Relaxed point defects in InSiSe3 (P-31m)

Each is one defect in a periodic cell, named by the atoms that it adds and removes. Nearby atoms may have rearranged, and its site needn't be the most stable one. Unless it was free, the lattice is the bulk crystal's, which may come from another functional.

One In vacancy (In11Se36Si12, charge +1), relaxed in r2SCAN+rVV10:
59
Lattice="9.779 5.6459 0 0 11.2918 0 0 0 13.576" pbc="T T T"
In 3.123 1.985 0.041
In 3.262 9.4 0.021
In 9.77 12.941 0.005
Si 3.283 5.627 1.171
Si 9.764 5.654 1.164
Si 6.527 11.333 1.192
Se 5.496 5.694 1.723
Se 5.346 13.211 1.717
Se 8.72 14.972 1.67
Se 2.157 3.806 1.821
Se 2.174 7.523 1.76
Se 8.719 7.522 1.801
Se 5.438 9.416 1.762
Se 2.165 11.281 1.776
Se 8.639 11.34 1.895
Se 1.103 1.903 5.016
Se 4.365 3.768 5.009
Se 1.064 5.658 5
Se 7.583 5.657 4.999
Se 4.361 7.538 5.009
Se 1.095 9.406 4.994
Se 7.619 9.42 4.999
Se 4.328 11.308 5.002
Se 7.608 13.214 5.036
Si 3.249 5.647 5.639
Si 9.775 5.648 5.628
Si 6.513 11.301 5.641
In 6.503 3.772 6.795
In 6.515 7.518 6.782
In 3.247 9.407 6.77
In 9.764 9.414 6.78
In 3.26 13.171 6.788
In 9.773 13.169 6.787
Si 3.252 5.639 7.939
Si 9.767 5.641 7.921
Si 6.505 11.274 7.939
Se 5.392 9.372 8.542
Se 8.665 15.033 8.549
Se 2.143 3.741 8.553
Se 5.435 5.633 8.58
Se 2.14 7.522 8.57
Se 8.662 7.526 8.559
Se 2.174 11.274 8.561
Se 8.691 11.275 8.575
Se 5.397 13.152 8.583
Se 1.235 1.732 11.632
Se 1.118 5.629 11.729
Se 4.358 3.78 11.799
Se 7.624 5.678 11.786
Se 7.67 9.476 11.778
Se 7.618 13.193 11.82
Se 4.429 7.575 11.852
Se 1.081 9.312 11.858
Se 4.301 11.364 11.884
Si 3.272 5.67 12.414
Si 0.041 11.275 12.365
Si 6.525 11.283 12.398
In 6.514 3.793 13.558
In 6.684 7.636 13.563

One In vacancy (In11Se36Si12, charge -1, atomic moments summing to 1.3 μB), relaxed in r2SCAN+rVV10:
59
Lattice="9.779 5.6459 0 0 11.2918 0 0 0 13.576" pbc="T T T"
In 6.504 3.766 0.011
In 9.771 12.965 0.035
Si 3.287 5.626 1.149
Si 9.774 16.915 1.138
Si 6.516 11.321 1.152
Se 5.498 5.689 1.736
Se 5.424 9.4 1.748
Se 5.344 13.195 1.725
Se 8.7 14.972 1.722
Se 2.196 3.781 1.815
Se 2.181 7.518 1.767
Se 8.701 7.475 1.846
Se 2.173 11.278 1.772
Se 8.649 11.274 1.843
Se 1.103 1.907 5.018
Se 4.37 3.764 5.009
Se 1.077 5.658 5.001
Se 7.593 5.654 5.006
Se 4.363 7.547 5.016
Se 1.097 9.408 4.989
Se 7.62 9.411 5.001
Se 4.338 11.31 4.998
Se 7.613 13.212 5.03
Si 0.002 0.002 5.641
Si 3.262 5.647 5.646
Si 6.523 11.299 5.643
In 6.51 3.767 6.8
In 0.006 7.523 6.78
In 6.525 7.519 6.784
In 3.249 9.412 6.769
In 9.771 9.41 6.779
In 3.268 13.169 6.786
Si 3.258 5.638 7.927
Si 0 11.283 7.921
Si 6.514 11.279 7.924
Se 2.157 3.734 8.547
Se 5.406 9.376 8.536
Se 5.44 5.633 8.578
Se 2.157 7.526 8.564
Se 8.675 7.522 8.563
Se 2.187 11.267 8.557
Se 8.7 11.272 8.563
Se 5.415 13.162 8.577
Se 8.683 15.026 8.553
Se 1.073 1.859 11.733
Se 1.14 5.712 11.722
Se 7.614 9.463 11.746
Se 4.358 3.786 11.781
Se 7.606 5.652 11.815
Se 4.431 7.581 11.842
Se 1.079 9.344 11.833
Se 4.286 11.351 11.849
Se 7.615 13.191 11.834
Si 3.288 5.677 12.433
Si 0.025 11.291 12.407
Si 6.496 11.288 12.435
In 3.094 1.982 13.559
In 6.705 7.644 13.562
In 3.255 9.414 13.565

One In vacancy (In11Se36Si12, charge -3), relaxed in r2SCAN+rVV10:
59
Lattice="9.779 5.6459 0 0 11.2918 0 0 0 13.576" pbc="T T T"
In 6.511 3.76 0.036
In 0.006 7.237 0
Si 3.295 5.607 1.14
Si 6.526 11.329 1.135
Si 9.742 16.904 1.135
Se 5.498 5.698 1.738
Se 5.423 9.408 1.736
Se 5.322 13.188 1.727
Se 8.726 14.923 1.702
Se 2.157 3.806 1.815
Se 2.19 7.512 1.755
Se 2.159 11.261 1.761
Se 8.713 7.45 1.868
Se 8.639 11.259 1.851
Se 1.102 1.909 5.019
Se 4.365 3.771 5.004
Se 1.078 5.665 5.004
Se 7.595 5.654 5.011
Se 4.369 7.549 5.015
Se 1.093 9.415 4.992
Se 7.62 9.413 5.003
Se 4.342 11.315 4.996
Se 7.616 13.204 5.025
Si 0.001 0.008 5.648
Si 3.263 5.653 5.646
Si 6.523 11.3 5.647
In 6.515 3.768 6.787
In 0.008 7.528 6.786
In 6.529 7.526 6.794
In 3.252 9.413 6.78
In 9.773 9.411 6.786
In 3.268 13.173 6.788
Si 3.258 5.641 7.925
Si 0.002 11.287 7.927
Si 6.519 11.286 7.927
Se 5.409 9.39 8.546
Se 2.16 3.738 8.554
Se 5.438 5.637 8.577
Se 2.166 7.531 8.563
Se 8.68 7.524 8.577
Se 2.186 11.272 8.566
Se 8.705 11.276 8.57
Se 5.418 13.167 8.579
Se 8.688 15.032 8.56
Se 1.029 1.883 11.75
Se 1.16 5.658 11.708
Se 7.593 9.479 11.703
Se 4.371 3.798 11.8
Se 7.621 5.638 11.817
Se 1.077 9.335 11.823
Se 4.265 11.388 11.839
Se 7.597 13.186 11.825
Se 4.464 7.57 11.864
Si 3.268 5.696 12.432
Si 0.047 11.285 12.427
Si 6.482 11.273 12.427
In 3.252 9.419 13.536
In 3.033 2.018 13.564
In 6.778 7.673 13.563

One In vacancy (In11Se36Si12, charge -2, atomic moments summing to 0.6 μB), relaxed in r2SCAN+rVV10:
59
Lattice="9.779 5.6459 0 0 11.2918 0 0 0 13.576" pbc="T T T"
In 6.51 3.768 0.027
In 9.768 12.91 0.024
Si 3.294 5.63 1.142
Si 6.521 11.326 1.143
Si 9.756 16.899 1.128
Se 5.422 9.4 1.727
Se 5.324 13.191 1.722
Se 8.7 14.953 1.727
Se 2.187 3.798 1.822
Se 5.498 5.69 1.752
Se 2.18 7.52 1.759
Se 8.718 7.475 1.828
Se 2.162 11.267 1.773
Se 8.636 11.271 1.852
Se 1.104 1.912 5.018
Se 4.367 3.769 5.005
Se 1.079 5.666 5.003
Se 7.595 5.66 5.01
Se 4.366 7.552 5.02
Se 1.096 9.416 4.994
Se 7.621 9.414 5.003
Se 4.343 11.317 4.999
Se 7.614 13.213 5.028
Si 0.003 0.01 5.645
Si 3.263 5.652 5.646
Si 6.526 11.303 5.646
In 6.514 3.768 6.791
In 0.008 7.527 6.784
In 6.529 7.526 6.792
In 3.251 9.415 6.778
In 9.774 9.414 6.782
In 3.269 13.173 6.787
Si 3.257 5.644 7.925
Si 0.004 11.288 7.925
Si 6.517 11.284 7.925
Se 2.162 3.738 8.548
Se 5.41 9.384 8.544
Se 5.439 5.635 8.574
Se 2.159 7.529 8.568
Se 8.681 7.526 8.571
Se 2.189 11.266 8.56
Se 8.703 11.276 8.563
Se 5.418 13.167 8.576
Se 8.688 15.031 8.555
Se 1.081 1.848 11.744
Se 1.132 5.628 11.743
Se 7.603 9.485 11.719
Se 4.367 3.79 11.799
Se 7.617 5.648 11.816
Se 4.429 7.569 11.835
Se 1.076 9.325 11.825
Se 4.276 11.369 11.84
Se 7.608 13.194 11.828
Si 3.273 5.68 12.436
Si 0.041 11.273 12.422
Si 6.488 11.289 12.427
In 6.736 7.665 13.541
In 3.247 9.42 13.545
In 3.067 1.99 13.568

One Si vacancy (In12Se36Si11, charge +2), loosely relaxed in r2SCAN+rVV10:
59
Lattice="9.779 5.6459 0 0 11.2918 0 0 0 13.576" pbc="T T T"
In 3.341 1.943 0.04
In 6.456 3.757 0.026
In 3.24 9.448 0.027
In 9.778 13.196 0.02
Si 3.245 5.672 1.097
Si 6.531 11.285 1.176
Se 9.713 5.782 1.479
Se 2.122 3.761 1.735
Se 5.455 5.706 1.736
Se 2.16 7.55 1.768
Se 5.455 9.374 1.813
Se 8.722 11.232 1.817
Se 2.262 11.256 1.898
Se 5.446 13.175 1.859
Se 8.668 14.958 1.861
Se 1.068 1.927 5.001
Se 4.336 3.791 4.986
Se 1.051 5.681 5.003
Se 7.576 5.684 4.978
Se 4.335 7.579 5.026
Se 1.076 9.426 5
Se 7.607 9.417 4.982
Se 4.315 11.32 4.983
Se 7.602 13.22 5.01
Si 3.236 5.673 5.644
Si 9.756 5.669 5.642
Si 6.504 11.306 5.614
In 3.237 1.898 6.765
In 6.486 3.793 6.771
In 6.51 7.537 6.777
In 3.223 9.433 6.78
In 9.748 9.428 6.777
In 9.766 13.188 6.784
Si 3.235 5.655 7.924
Si 9.755 5.658 7.923
Si 6.491 11.307 7.895
Se 2.131 3.746 8.539
Se 5.396 9.402 8.524
Se 8.671 11.293 8.55
Se 5.387 13.191 8.538
Se 8.649 15.045 8.54
Se 5.424 5.649 8.564
Se 2.133 7.546 8.563
Se 8.655 7.544 8.568
Se 2.164 11.299 8.562
Se 1.068 5.768 11.687
Se 4.251 7.627 11.701
Se 4.362 3.795 11.756
Se 7.607 9.425 11.834
Se 4.317 11.337 11.841
Se 7.613 13.229 11.841
Se 1.022 9.54 11.929
Se 1.069 1.931 12.017
Se 7.604 5.728 11.998
Si 3.247 5.678 12.384
Si 6.507 11.332 12.465
Si 9.749 5.722 12.667
In 0.061 4.04 13.434
In 6.249 7.629 13.436

One Si vacancy (In12Se36Si11, charge -2), relaxed in r2SCAN+rVV10:
59
Lattice="9.779 5.6459 0 0 11.2918 0 0 0 13.576" pbc="T T T"
In 3.201 9.444 0.002
In 9.766 9.35 0.003
In 3.217 13.142 0.001
Si 6.516 11.278 1.077
Si 3.26 5.648 1.2
Se 8.787 7.345 1.519
Se 1.976 11.291 1.52
Se 8.759 15.18 1.514
Se 5.42 9.378 1.709
Se 8.694 11.27 1.739
Se 5.42 13.156 1.745
Se 2.168 3.751 1.815
Se 5.442 5.634 1.822
Se 2.159 7.528 1.829
Se 1.099 1.909 5.017
Se 4.36 3.769 5.017
Se 1.079 5.662 5.022
Se 7.598 5.663 4.996
Se 4.362 7.554 5.043
Se 1.097 9.416 4.991
Se 7.619 9.41 4.988
Se 4.332 11.307 4.988
Se 7.623 13.205 5.006
Si 0.001 0.007 5.645
Si 6.52 11.3 5.626
Si 3.262 5.651 5.668
In 6.521 3.772 6.786
In 0.008 7.535 6.787
In 6.54 7.52 6.791
In 3.24 9.42 6.784
In 9.768 9.402 6.788
In 3.259 13.164 6.789
Si 3.257 5.638 7.949
Si 6.516 11.286 7.906
Si 9.777 16.93 7.929
Se 5.416 9.384 8.534
Se 2.155 3.732 8.567
Se 5.446 5.63 8.585
Se 2.158 7.528 8.586
Se 8.682 7.522 8.584
Se 2.18 11.275 8.579
Se 8.699 11.276 8.555
Se 5.419 13.169 8.559
Se 8.679 15.029 8.559
Se 7.612 9.409 11.739
Se 4.335 11.298 11.742
Se 7.608 13.184 11.75
Se 4.354 3.778 11.83
Se 1.082 5.665 11.839
Se 4.353 7.559 11.866
Se 1.018 1.76 12.049
Se 7.798 5.64 12.062
Se 0.986 9.585 12.057
Si 6.515 11.289 12.372
Si 3.261 5.658 12.497
Si 0.002 0.001 13.575
In 6.575 7.495 13.571
In 0.002 7.582 13.568
In 6.558 15.075 13.567

One Si vacancy (In12Se36Si11, charge +1, atomic moments summing to 0.6 μB), loosely relaxed in r2SCAN+rVV10:
59
Lattice="9.779 5.6459 0 0 11.2918 0 0 0 13.576" pbc="T T T"
In 3.261 9.515 0.104
In 9.694 13.228 0.117
Si 3.204 5.737 1.098
Si 6.549 11.246 1.122
Se 0 0.05 1.644
Se 2.133 3.803 1.689
Se 5.41 5.692 1.69
Se 2.116 7.614 1.803
Se 5.544 9.3 1.768
Se 8.735 11.123 1.773
Se 2.509 11.492 1.807
Se 5.469 13.122 1.822
Se 8.328 14.884 1.782
Se 1.079 1.928 5.016
Se 4.341 3.782 4.993
Se 1.057 5.677 5.008
Se 7.578 5.682 4.989
Se 4.341 7.575 5.03
Se 1.079 9.431 4.989
Se 7.607 9.416 5
Se 4.327 11.311 5.014
Se 7.607 13.205 5.032
Si 3.243 5.667 5.645
Si 9.76 5.668 5.644
Si 6.51 11.301 5.654
In 3.249 1.888 6.78
In 6.494 3.782 6.775
In 6.515 7.537 6.781
In 3.23 9.432 6.782
In 9.748 9.424 6.782
In 9.767 13.186 6.785
Si 3.24 5.653 7.925
Si 9.758 5.654 7.924
Si 6.499 11.297 7.93
Se 2.136 3.747 8.543
Se 5.399 9.389 8.541
Se 8.655 15.043 8.546
Se 5.43 5.647 8.563
Se 2.136 7.543 8.559
Se 8.659 7.538 8.57
Se 2.163 11.291 8.57
Se 8.685 11.286 8.564
Se 5.398 13.187 8.561
Se 4.312 3.852 11.712
Se 1.031 5.814 11.697
Se 4.222 7.672 11.711
Se 7.603 9.411 11.761
Se 4.335 11.328 11.783
Se 7.615 13.207 11.784
Se 1.04 1.888 12.019
Se 7.669 5.74 12.017
Se 1.017 9.548 12.05
Si 3.203 5.743 12.387
Si 6.516 11.314 12.412
Si 9.763 5.716 12.892
In 0.062 4.004 13.375
In 6.27 7.594 13.382
In 3.343 1.969 13.525
In 6.42 3.764 13.483

One Si vacancy (In12Se36Si11, charge -1, atomic moments summing to 0.7 μB), relaxed in r2SCAN+rVV10:
59
Lattice="9.779 5.6459 0 0 11.2918 0 0 0 13.576" pbc="T T T"
Si 9.775 5.643 -0.001
In 6.553 7.512 -0.001
In 6.532 15.055 0.004
Si 6.512 11.265 1.084
Si 3.262 5.645 1.194
Se 8.793 7.353 1.497
Se 1.969 11.292 1.503
Se 8.794 15.214 1.522
Se 5.413 9.38 1.732
Se 2.164 3.744 1.802
Se 5.447 5.628 1.813
Se 2.156 7.525 1.825
Se 8.689 11.278 1.751
Se 5.427 13.156 1.754
Se 1.099 1.911 5.022
Se 4.36 3.767 5.018
Se 1.079 5.662 5.021
Se 7.598 5.664 4.997
Se 4.36 7.554 5.045
Se 1.101 9.417 4.994
Se 7.622 9.408 4.99
Se 4.332 11.31 4.992
Se 7.623 13.208 5.011
Si 0.001 0.008 5.646
Si 6.522 11.299 5.624
Si 3.261 5.65 5.67
In 6.519 3.777 6.785
In 0.012 7.534 6.787
In 6.537 7.517 6.789
In 3.24 9.418 6.786
In 9.769 9.404 6.789
In 3.258 13.165 6.79
Si 6.516 11.286 7.905
Si 9.776 16.929 7.929
Si 3.257 5.638 7.951
Se 5.417 9.382 8.528
Se 2.154 3.731 8.568
Se 5.446 5.629 8.587
Se 2.156 7.528 8.587
Se 8.678 7.521 8.58
Se 2.18 11.274 8.577
Se 8.7 11.276 8.553
Se 5.419 13.171 8.555
Se 8.678 15.025 8.554
Se 7.619 9.41 11.747
Se 4.351 3.781 11.817
Se 1.086 5.66 11.82
Se 4.363 7.554 11.84
Se 4.326 11.305 11.758
Se 7.611 13.19 11.771
Se 0.979 1.722 12.052
Se 7.804 5.641 12.067
Se 0.984 9.582 12.074
Si 6.512 11.289 12.378
Si 3.262 5.669 12.488
In 3.243 1.88 13.567
In 0.004 7.546 13.573
In 3.222 9.421 13.572
In 9.773 9.39 13.574

One Se vacancy (In12Se35Si12, charge +2), relaxed in r2SCAN+rVV10:
59
Lattice="9.779 5.6459 0 0 11.2918 0 0 0 13.576" pbc="T T T"
In 0.003 7.476 0.022
In 6.481 7.564 0.024
In 9.766 9.467 0.031
In 6.469 15.005 0.016
Si 3.255 5.641 1.055
Si 9.249 5.635 1.139
Si 6.466 11.283 1.153
Se 2.176 3.711 1.697
Se 5.435 5.635 1.731
Se 2.193 7.567 1.707
Se 5.296 9.419 1.771
Se 8.652 11.28 1.826
Se 5.278 13.142 1.77
Se 8.63 14.955 1.913
Se 8.655 7.568 1.969
Se 1.109 1.914 5.038
Se 4.37 3.769 5.011
Se 1.084 5.664 5.012
Se 7.596 5.662 5.038
Se 4.373 7.559 5.036
Se 1.112 9.425 5.003
Se 7.624 9.414 5.022
Se 4.33 11.309 5.005
Se 7.619 13.201 5.045
Si 0.007 0.011 5.67
Si 3.27 5.656 5.654
Si 6.514 11.296 5.656
In 6.517 3.766 6.802
In 0.018 7.527 6.795
In 6.536 7.53 6.806
In 3.253 9.412 6.788
In 9.777 9.412 6.804
In 3.271 13.173 6.79
Si 3.265 5.639 7.933
Si 0.002 11.288 7.948
Si 6.521 11.284 7.933
Se 2.164 3.734 8.557
Se 5.456 5.629 8.573
Se 2.164 7.527 8.578
Se 8.681 7.527 8.599
Se 5.421 9.381 8.555
Se 2.192 11.273 8.575
Se 8.704 11.275 8.579
Se 5.418 13.169 8.574
Se 8.688 15.023 8.568
Se 4.443 3.815 11.638
Se 4.459 7.466 11.651
Se 1.059 5.662 11.751
Se 7.625 9.386 11.837
Se 4.34 11.288 11.761
Se 7.626 13.208 11.831
Se 1.129 1.93 11.887
Se 1.14 9.394 11.865
Se 7.73 5.646 11.955
Si 3.259 5.64 12.343
Si 6.526 11.295 12.443
Si 0.167 11.294 12.555
In 3.415 2.061 13.342
In 3.419 9.216 13.341

One Se vacancy (In12Se35Si12, charge -2), relaxed in r2SCAN+rVV10:
59
Lattice="9.779 5.6459 0 0 11.2918 0 0 0 13.576" pbc="T T T"
In 6.431 7.544 0
In 6.55 15.071 0.024
In 9.726 9.357 0.051
In 3.023 9.848 0.38
Si 6.526 11.231 1.076
Si 3.21 5.566 1.195
Si 0.216 11.307 1.477
Se 2.184 3.553 1.685
Se 8.548 7.533 1.721
Se 8.704 11.319 1.734
Se 5.333 13.08 1.698
Se 8.645 15.011 1.747
Se 5.385 5.579 1.829
Se 2.085 7.413 1.897
Se 5.511 9.38 1.852
Se 1.114 1.898 4.987
Se 4.353 3.758 4.98
Se 1.074 5.639 4.999
Se 7.611 5.657 4.971
Se 4.359 7.544 5.004
Se 1.112 9.404 4.973
Se 7.632 9.408 4.978
Se 4.338 11.298 4.986
Se 7.624 13.186 4.978
Si 3.262 5.643 5.632
Si 0.015 11.291 5.611
Si 6.529 11.29 5.62
In 0.008 7.526 6.768
In 6.542 7.52 6.758
In 3.256 9.406 6.77
In 9.777 9.4 6.766
In 3.27 13.168 6.764
In 6.527 15.053 6.753
Si 3.271 5.639 7.913
Si 0.009 11.277 7.893
Si 6.522 11.286 7.901
Se 2.171 3.737 8.539
Se 5.455 5.642 8.55
Se 5.436 9.374 8.523
Se 2.19 11.274 8.546
Se 8.706 11.284 8.545
Se 5.436 13.182 8.536
Se 8.68 15.032 8.532
Se 2.167 7.521 8.56
Se 8.696 7.515 8.553
Se 4.466 11.328 11.524
Se 4.395 3.837 11.781
Se 1.088 5.625 11.833
Se 0.985 9.445 11.785
Se 7.649 9.401 11.751
Se 7.665 13.201 11.81
Se 1.064 1.851 11.868
Se 7.622 5.686 11.911
Se 4.232 7.682 11.979
Si 6.548 11.29 12.36
Si 3.256 5.703 12.499
Si 9.777 16.914 12.724
In 3.368 13.085 13.322
In 0.061 7.575 13.568

One Se vacancy (In12Se35Si12, charge +1, atomic moments summing to 0.5 μB), relaxed in r2SCAN+rVV10:
59
Lattice="9.779 5.6459 0 0 11.2918 0 0 0 13.576" pbc="T T T"
In 6.531 3.773 0.019
In 6.55 7.504 0.023
In 9.728 9.432 0.041
In 9.751 13.156 0.034
Si 3.255 5.64 1.087
Si 6.442 11.285 1.117
Si 9.702 5.645 1.384
Se 2.16 3.711 1.702
Se 2.175 7.562 1.719
Se 5.291 9.414 1.735
Se 5.271 13.146 1.743
Se 5.427 5.633 1.762
Se 8.62 11.283 1.806
Se 8.607 14.981 1.843
Se 8.605 7.57 1.875
Se 1.106 1.911 5.028
Se 4.365 3.765 5.008
Se 1.081 5.662 5.003
Se 7.597 5.662 5.02
Se 4.367 7.556 5.033
Se 1.109 9.424 4.996
Se 7.618 9.414 5.015
Se 4.329 11.308 5.011
Se 7.616 13.202 5.033
Si 0.005 0.009 5.659
Si 3.265 5.652 5.651
Si 6.515 11.298 5.655
In 6.518 3.766 6.789
In 0.016 7.525 6.783
In 6.535 7.527 6.794
In 3.253 9.411 6.789
In 9.774 9.411 6.791
In 3.268 13.173 6.792
Si 3.262 5.641 7.929
Si 0.001 11.286 7.937
Si 6.519 11.282 7.931
Se 2.162 3.736 8.553
Se 5.453 5.628 8.562
Se 2.161 7.529 8.575
Se 8.683 7.528 8.582
Se 5.422 9.377 8.552
Se 2.188 11.273 8.571
Se 8.707 11.274 8.564
Se 5.422 13.17 8.569
Se 8.69 15.02 8.553
Se 4.433 3.821 11.678
Se 4.458 7.459 11.689
Se 4.315 11.287 11.74
Se 1.049 5.665 11.784
Se 7.605 9.395 11.803
Se 7.604 13.2 11.813
Se 1.104 1.907 11.907
Se 7.725 5.641 11.895
Se 1.122 9.422 11.894
Si 3.246 5.643 12.379
Si 6.505 11.291 12.41
Si 0.095 11.296 12.667
In 3.389 2.047 13.35
In 3.398 9.222 13.345

One Se vacancy (In12Se35Si12, charge -1, atomic moments summing to 0.6 μB), relaxed in r2SCAN+rVV10:
59
Lattice="9.779 5.6459 0 0 11.2918 0 0 0 13.576" pbc="T T T"
In 0.024 7.543 0.002
In 6.49 7.534 0.042
In 9.724 9.366 0.044
In 6.565 3.796 0.05
In 3.07 9.621 0.21
Si 6.494 11.25 1.111
Si 3.23 5.588 1.19
Si 0.287 11.273 1.318
Se 2.181 3.591 1.692
Se 8.661 7.483 1.74
Se 5.307 13.114 1.71
Se 8.71 15.029 1.746
Se 5.408 5.6 1.835
Se 5.441 9.388 1.834
Se 8.674 11.293 1.763
Se 2.089 7.424 1.885
Se 1.111 1.897 5.002
Se 4.357 3.753 4.992
Se 1.074 5.642 5.005
Se 7.6 5.655 4.983
Se 4.358 7.548 5.017
Se 1.109 9.41 4.979
Se 7.623 9.404 4.988
Se 4.329 11.298 4.987
Se 7.617 13.187 4.994
Si 3.262 5.641 5.637
Si 0.006 11.291 5.627
Si 6.518 11.287 5.628
In 0.006 7.526 6.77
In 6.538 7.52 6.767
In 3.252 9.409 6.775
In 9.773 9.4 6.773
In 3.269 13.162 6.775
In 6.522 15.052 6.762
Si 3.264 5.635 7.915
Si 0.002 11.275 7.907
Si 6.521 11.281 7.908
Se 2.166 3.731 8.541
Se 5.451 5.635 8.547
Se 5.427 9.375 8.534
Se 8.674 15.024 8.536
Se 2.163 7.52 8.557
Se 8.688 7.515 8.56
Se 2.185 11.271 8.557
Se 8.707 11.279 8.552
Se 5.431 13.174 8.55
Se 4.374 11.322 11.67
Se 1.075 1.885 11.824
Se 4.417 3.884 11.755
Se 1.075 5.64 11.829
Se 1.015 9.417 11.752
Se 7.626 9.416 11.781
Se 7.622 13.207 11.828
Se 7.629 5.684 11.878
Se 4.283 7.665 11.961
Si 6.514 11.296 12.402
Si 3.248 5.714 12.493
Si 0.019 11.274 12.604
In 3.358 1.945 13.321

One interstitial In atom (In13Se36Si12, charge +1), relaxed in r2SCAN+rVV10:
61
Lattice="9.779 5.6459 0 0 11.2918 0 0 0 13.576" pbc="T T T"
Si 9.74 5.648 1.04
Si 3.28 5.681 1.027
Si 6.534 11.248 1.029
Se 2.083 3.793 1.555
Se 2.18 11.202 1.605
Se 5.494 13.206 1.574
Se 5.447 5.597 1.7
Se 2.18 7.547 1.698
Se 8.697 7.541 1.715
Se 5.398 9.389 1.687
Se 8.701 11.257 1.699
Se 8.649 15.039 1.664
In 3.258 1.895 3.391
Se 1.075 5.632 5.071
Se 7.59 5.631 5.097
Se 4.342 7.561 5.105
Se 1.125 9.419 5.073
Se 7.646 9.418 5.088
Se 7.598 13.215 5.102
Se 1.03 1.935 5.229
Se 4.43 3.8 5.192
Se 4.345 11.213 5.2
Si 3.239 5.675 5.744
Si 6.562 11.298 5.752
Si 9.759 16.9 5.754
In 0.005 7.528 6.814
In 6.524 7.523 6.839
In 3.236 9.34 6.967
In 9.734 9.454 6.966
In 3.267 13.153 7.015
In 6.563 15.071 6.981
Si 3.261 5.632 8.019
Si 0.002 11.283 8.027
Si 6.519 11.282 8.026
Se 5.456 9.365 8.649
Se 2.15 3.743 8.667
Se 5.434 5.675 8.672
Se 2.124 7.503 8.652
Se 8.651 7.509 8.656
Se 2.182 11.258 8.684
Se 8.704 11.314 8.658
Se 5.435 13.169 8.693
Se 8.712 15.009 8.651
Se 1.093 1.913 11.69
Se 4.374 3.78 11.665
Se 1.078 5.704 11.69
Se 7.603 5.697 11.703
Se 4.396 7.535 11.721
Se 1.08 9.401 11.705
Se 7.588 9.396 11.692
Se 4.341 11.291 11.68
Se 7.654 13.182 11.711
Si 0.012 0.01 12.342
Si 3.26 5.653 12.328
Si 6.523 11.301 12.333
In 3.275 1.894 13.347
In 6.559 3.813 13.38
In 3.274 9.363 13.401
In 9.712 9.432 13.382
In 0.01 7.523 13.524
In 6.528 7.52 13.543

One interstitial In atom (In13Se36Si12, charge +3), loosely relaxed in r2SCAN+rVV10:
61
Lattice="9.779 5.6459 0 0 11.2918 0 0 0 13.576" pbc="T T T"
In 0.021 7.535 0.016
Si 3.326 5.669 1.116
Si 9.722 5.69 1.116
Si 6.519 11.219 1.117
Se 2.185 3.727 1.654
Se 5.376 9.358 1.735
Se 2.181 11.31 1.681
Se 5.403 13.16 1.669
Se 8.658 15.054 1.731
Se 5.499 5.6 1.75
Se 2.199 7.541 1.756
Se 8.674 7.588 1.759
Se 8.704 11.254 1.752
In 3.27 13.171 3.375
Se 1.018 5.638 4.989
Se 7.598 5.618 4.991
Se 4.325 7.561 5.02
Se 1.153 9.376 4.996
Se 7.638 9.422 4.985
Se 7.608 13.253 5.005
Se 1.115 1.889 5.094
Se 4.334 3.753 5.068
Se 4.332 11.326 5.075
Si 3.188 5.674 5.626
Si 0.004 11.222 5.633
Si 6.573 11.328 5.622
In 6.527 7.508 6.73
In 0.001 7.523 6.782
In 3.17 9.288 6.908
In 9.712 9.515 6.876
In 6.633 15.038 6.888
In 3.259 13.158 7.033
Si 3.253 5.603 7.909
Si 0.016 11.298 7.917
Si 6.49 11.28 7.906
Se 5.448 5.606 8.52
Se 8.669 7.538 8.524
Se 5.41 9.355 8.503
Se 2.107 3.749 8.595
Se 2.131 7.454 8.619
Se 2.184 11.231 8.622
Se 8.655 11.325 8.604
Se 5.458 13.18 8.615
Se 8.749 15.028 8.596
Se 1.066 1.944 11.722
Se 4.401 3.785 11.701
Se 7.646 5.72 11.702
Se 4.393 7.494 11.731
Se 7.554 9.427 11.704
Se 4.347 11.26 11.705
Se 1.062 5.663 11.802
Se 1.122 9.413 11.794
Se 7.635 13.222 11.818
Si 0.033 0.024 12.409
Si 3.261 5.627 12.408
Si 6.511 11.321 12.409
In 3.276 13.177 13.291
In 6.581 3.898 13.418
In 3.325 9.32 13.438
In 9.647 9.407 13.432
In 6.531 7.525 13.537

One interstitial In atom (In13Se36Si12, charge -1), loosely relaxed in r2SCAN+rVV10:
61
Lattice="9.779 5.6459 0 0 11.2918 0 0 0 13.576" pbc="T T T"
In 6.495 3.769 0.008
In 9.74 9.388 0
In 3.195 9.655 0.002
Si 3.211 5.63 1.135
Si 6.49 11.221 1.126
Si 0.011 0.018 1.196
In 3.228 13.022 1.347
Se 8.618 7.539 1.737
Se 8.709 11.317 1.662
Se 8.663 15.037 1.707
Se 5.387 5.565 1.784
Se 2.147 7.512 1.763
Se 5.541 9.346 1.919
Se 1.945 3.918 2.008
Se 5.722 13.154 2.084
Se 1.871 11.165 2.488
Se 7.59 5.614 4.936
Se 4.296 3.746 5
Se 4.3 7.525 4.974
Se 7.623 9.397 4.976
Se 4.319 11.291 5.035
Se 7.659 13.146 5.046
Se 1.037 1.921 5.104
Se 1.012 5.667 5.08
Se 1.027 9.339 5.097
Si 6.524 11.269 5.639
Si 3.208 5.636 5.652
Si 9.742 5.624 5.669
In 6.509 7.477 6.674
In 6.5 15.026 6.742
In 3.239 1.873 6.804
In 3.222 9.366 6.779
In 9.718 9.398 6.836
In 9.745 13.15 6.908
Si 3.251 5.626 7.929
Si 9.718 5.616 7.944
Si 6.498 11.246 7.913
Se 5.427 9.296 8.446
Se 5.443 5.632 8.508
Se 8.595 7.492 8.549
Se 2.145 11.255 8.548
Se 5.428 13.164 8.518
Se 2.15 3.727 8.571
Se 2.165 7.503 8.612
Se 8.656 11.246 8.636
Se 8.601 15.036 8.595
Se 4.63 11.091 11.116
Se 0.788 1.931 11.525
Se 4.497 3.91 11.553
Se 0.902 9.395 11.586
Se 1.066 5.591 11.776
Se 4.292 7.543 11.797
Se 7.625 9.417 11.806
Se 7.606 13.224 11.848
Se 7.551 5.684 11.909
In 3.284 12.97 12.24
Si 3.246 5.643 12.412
Si 6.49 11.306 12.378
Si 9.775 16.902 12.446
In 0.086 7.576 13.519
In 6.4 7.576 13.569
